Relaxed crystal structures

AgNb14O36 (Immm), relaxed in r2SCAN:
{"group": "Immm", "cell": {"a": 3.796, "b": 14.542, "c": 26.085}, "sites": [["Ag", "2a", 0, 0, 0], ["Nb", "4h", 0, 0.1828, 0.5], ["Nb", "4i", 0, 0, 0.1894], ["Nb", "4i", 0, 0, 0.3965], ["Nb", "8l", 0, 0.1913, 0.2933], ["Nb", "8l", 0, 0.3766, 0.3969], ["O", "4g", 0, 0.2967, 0], ["O", "4j", 0.5, 0, 0.0561], ["O", "4j", 0.5, 0, 0.164], ["O", "4j", 0.5, 0, 0.387], ["O", "8l", 0, 0.0933, 0.1167], ["O", "8l", 0, 0.0963, 0.232], ["O", "8l", 0, 0.0983, 0.4454], ["O", "8l", 0, 0.0993, 0.3382], ["O", "8l", 0, 0.2912, 0.2253], ["O", "8l", 0, 0.2928, 0.3405], ["O", "8l", 0, 0.299, 0.4487]]}

Ni4Nb2O9 (Pbcn), relaxed in r2SCAN:
{"group": "Pbcn", "cell": {"a": 8.69, "b": 5.056, "c": 14.316}, "sites": [["Ni", "8d", 0.1633, -0.0039, 0.1862], ["Ni", "8d", 0.1649, 0.0067, 0.5022], ["Nb", "8d", 0.031, 0.5045, 0.8551], ["O", "4c", 0, 0.7865, 0.25], ["O", "8d", 0.0044, 0.163, 0.0853], ["O", "8d", 0.1502, 0.3473, 0.2507], ["O", "8d", 0.1662, 0.3335, 0.5964], ["O", "8d", 0.1706, 0.3276, 0.928]]}

RuNbO4 (Cmmm), relaxed in r2SCAN:
{"group": "Cmmm", "cell": {"a": 6.687, "b": 6.644, "c": 6.089}, "sites": [["Ru", "4k", 0, 0, 0.2461], ["Nb", "2b", 0.5, 0, 0], ["Nb", "2c", 0.5, 0, 0.5], ["O", "8o", 0.3054, 0, 0.2501], ["O", "4i", 0, 0.203, 0], ["O", "4j", 0, 0.1988, 0.5]]}

Eu3NbO6 (P21/c), relaxed in r2SCAN:
{"group": "P2_1/c", "cell": {"a": 5.75, "b": 6.009, "c": 10.078, "beta": 124.76}, "sites": [["Eu", "2a", 0, 0, 0], ["Eu", "4e", 0.2633, 0.0567, 0.7456], ["Nb", "2d", 0.5, 0, 0.5], ["O", "4e", 0.1573, 0.0508, 0.274], ["O", "4e", 0.2732, 0.6786, 0.0546], ["O", "4e", 0.3983, 0.2233, 0.07]]}

Ba3CoNb2O9 (P-3m1), relaxed in r2SCAN:
{"group": "P-3m1", "cell": {"a": 5.773, "c": 7.105}, "sites": [["Ba", "1a", 0, 0, 0], ["Ba", "2d", "1/3", "2/3", 0.3359], ["Co", "1b", 0, 0, 0.5], ["Nb", "2d", "1/3", "2/3", 0.8222], ["O", "3e", 0.5, 0, 0], ["O", "6i", 0.1717, 0.8283, 0.6744]]}

NpNbO4 (C2/c), relaxed in r2SCAN:
{"group": "C2/c", "cell": {"a": 7.194, "b": 11.318, "c": 5.152, "beta": 130.41}, "sites": [["Np", "4e", 0, 0.1324, 0.25], ["Nb", "4e", 0, 0.6007, 0.25], ["O", "8f", 0.1503, 0.2928, 0.6593], ["O", "8f", 0.237, 0.468, 0.1983]]}
